Relaxed crystal structures

CeGdNi4 (F-43m), relaxed in r2SCAN:
{"group": "F-43m", "cell": {"a": 7.147}, "sites": [["Gd", "4a", 0, 0, 0], ["Ce", "4c", 0.25, 0.25, 0.25], ["Ni", "16e", 0.6252, 0.6252, 0.6252]]}

La2GdNi6 (I41/amd), relaxed in r2SCAN:
{"group": "I4_1/amd", "origin": 2, "cell": {"a": 5.137, "c": 21.704}, "sites": [["Gd", "4b", 0, 0.25, 0.375], ["La", "8e", 0, 0.25, 0.0415], ["Ni", "8d", 0, 0, 0.5], ["Ni", "16h", 0, 0.0055, 0.1654]]}

La2GdNi6 (P-3m1), relaxed in r2SCAN:
{"group": "P-3m1", "cell": {"a": 5.124, "c": 12.599}, "sites": [["Gd", "2d", "1/3", "2/3", 0.0389], ["La", "2d", "1/3", "2/3", 0.2865], ["La", "2c", 0, 0, 0.3737], ["Ni", "1a", 0, 0, 0], ["Ni", "2d", "1/3", "2/3", 0.6676], ["Ni", "3f", 0.5, 0, 0.5], ["Ni", "6i", 0.8318, 0.1682, 0.1605]]}
